Relaxed point defects in TiNi3 (R-3m)

Each is one defect in a periodic cell, named by the atoms that it adds and removes. Nearby atoms may have rearranged, and its site needn't be the most stable one. Unless it was free, the lattice is the bulk crystal's, which may come from another functional.

One Ti vacancy (Ni54Ti17), relaxed in r2SCAN:
71
Lattice="-2.5262 -7.2925 6.1816 -7.5786 1.4585 6.1816 -7.5786 -1.4585 -6.1816" pbc="T T T"
Ti -7.579 -1.46 -6.139
Ni -8.857 -2.198 -4.109
Ni -8.859 -3.588 -2.049
Ni -6.292 -3.598 -2.048
Ni -10.061 -1.502 -2.048
Ni -5.096 -1.507 -2.047
Ni -11.362 -6.561 0.001
Ni -8.846 -6.566 0.006
Ni -10.103 -4.372 -0.006
Ti -7.579 -4.373 -0.005
Ni -13.89 -2.185 0.001
Ni -11.364 -2.187 -0.006
Ni -8.828 -2.18 -0.015
Ni -6.331 -2.182 -0.018
Ni -3.794 -2.189 -0.007
Ni -12.635 -0.003 0.006
Ti -10.101 -0.001 -0.004
Ni -7.58 -0.015 -0.015
Ti -5.056 -0.002 -0.004
Ni -2.522 -0.002 0.004
Ni -13.936 -5.129 2.048
Ni -11.321 -5.132 2.046
Ni -8.894 -5.14 2.047
Ni -12.632 -2.863 2.046
Ni -2.524 -2.858 2.044
Ni -11.424 -0.756 2.047
Ni -3.733 -0.753 2.045
Ti -12.619 -7.294 2.133
Ni -10.107 -7.274 2.075
Ti -7.59 -7.299 2.135
Ni -6.272 -5.131 2.051
Ti -15.156 -2.907 2.13
Ti -10.093 -2.91 2.093
Ni -7.579 -2.87 2.052
Ti -5.065 -2.905 2.089
Ni -8.8 -0.754 2.052
Ni -6.358 -0.754 2.051
Ni -13.88 -0.741 2.075
Ni -11.312 -6.567 4.136
Ni -8.905 -6.576 4.136
Ni -13.941 -6.536 4.137
Ni -6.265 -6.535 4.137
Ni -3.826 -6.539 4.135
Ni -15.157 -4.432 4.136
Ti -12.63 -4.376 4.058
Ni -10.11 -4.433 4.127
Ti -7.602 -4.413 4.059
Ni -5.048 -4.422 4.13
Ti -2.505 -4.341 4.06
Ni -11.421 -2.165 4.125
Ni -8.801 -2.164 4.131
Ni -6.359 -2.163 4.13
Ni -3.737 -2.157 4.123
Ti -10.146 -0.001 4.059
Ni -7.58 -0.049 4.136
Ti -5.013 0 4.059
Ni -13.897 -5.106 6.187
Ni -11.371 -5.105 6.18
Ni -8.843 -5.106 6.179
Ni -6.312 -5.103 6.182
Ni -12.633 -2.92 6.178
Ti -10.106 -2.918 6.177
Ni -7.578 -2.918 6.178
Ti -5.051 -2.915 6.178
Ni -8.845 -0.727 6.182
Ni -12.633 -5.782 8.232
Ni -7.576 -5.782 8.23
Ni -11.408 -3.668 8.233
Ni -8.799 -3.673 8.229
Ti -10.106 -5.853 8.281
Ni -8.803 -5.084 10.317

One Ni vacancy (Ni53Ti18), relaxed in r2SCAN:
71
Lattice="-2.5262 -7.2925 6.1816 -7.5786 1.4585 6.1816 -7.5786 -1.4585 -6.1816" pbc="T T T"
Ni -8.879 -2.206 -4.136
Ti -7.578 -1.459 -2.123
Ni -5.052 -1.507 -2.056
Ni -8.887 -3.617 -2.049
Ni -6.271 -3.628 -2.041
Ni -10.119 -1.502 -2.037
Ni -11.358 -6.573 -0.002
Ni -8.839 -6.552 -0.011
Ni -10.105 -4.376 0
Ti -7.579 -4.366 0.003
Ni -5.047 -4.37 0.011
Ni -13.893 -2.203 0.011
Ni -11.371 -2.199 0.011
Ni -8.851 -2.178 0.002
Ni -6.318 -2.182 0.001
Ni -3.786 -2.181 0.001
Ti -15.085 -0.002 0
Ni -7.596 0 -0.001
Ti -5.052 0 0
Ni -2.509 0 0.001
Ni -10.09 -7.249 2.037
Ni -13.939 -5.123 2.041
Ni -11.323 -5.134 2.049
Ni -8.88 -5.136 2.046
Ni -6.278 -5.136 2.047
Ni -12.63 -2.852 2.04
Ni -7.579 -2.86 2.05
Ni -2.527 -2.86 2.047
Ni -13.847 -0.75 2.044
Ni -11.414 -0.75 2.044
Ni -8.805 -0.747 2.045
Ti -12.632 -7.292 2.123
Ti -7.579 -7.322 2.069
Ti -15.16 -2.916 2.128
Ti -10.102 -2.918 2.128
Ti -5.053 -2.917 2.122
Ni -6.354 -0.746 2.058
Ni -3.751 -0.746 2.059
Ni -13.941 -6.542 4.137
Ni -11.33 -6.545 4.136
Ni -8.88 -6.546 4.123
Ni -6.277 -6.547 4.124
Ni -3.827 -6.546 4.137
Ni -15.158 -4.44 4.142
Ti -12.629 -4.377 4.054
Ni -10.104 -4.432 4.134
Ti -7.578 -4.375 4.06
Ni -5.052 -4.432 4.132
Ti -2.529 -4.374 4.053
Ni -11.412 -2.168 4.14
Ni -8.798 -2.157 4.131
Ni -6.353 -2.157 4.134
Ni -3.751 -2.157 4.135
Ti -10.105 0 4.059
Ni -7.564 -0.044 4.144
Ti -5.053 0.03 4.113
Ti -12.704 -7.291 6.181
Ni -13.896 -5.089 6.17
Ni -11.377 -5.112 6.18
Ni -8.845 -5.111 6.181
Ni -6.313 -5.11 6.18
Ti -10.105 -2.917 6.182
Ni -7.584 -2.923 6.171
Ti -5.052 -2.926 6.178
Ni -8.833 -0.722 6.183
Ni -12.646 -5.79 8.219
Ni -7.579 -5.786 8.237
Ni -11.412 -3.677 8.232
Ni -8.798 -3.666 8.223
Ti -10.104 -5.834 8.304
Ni -8.796 -5.084 10.319
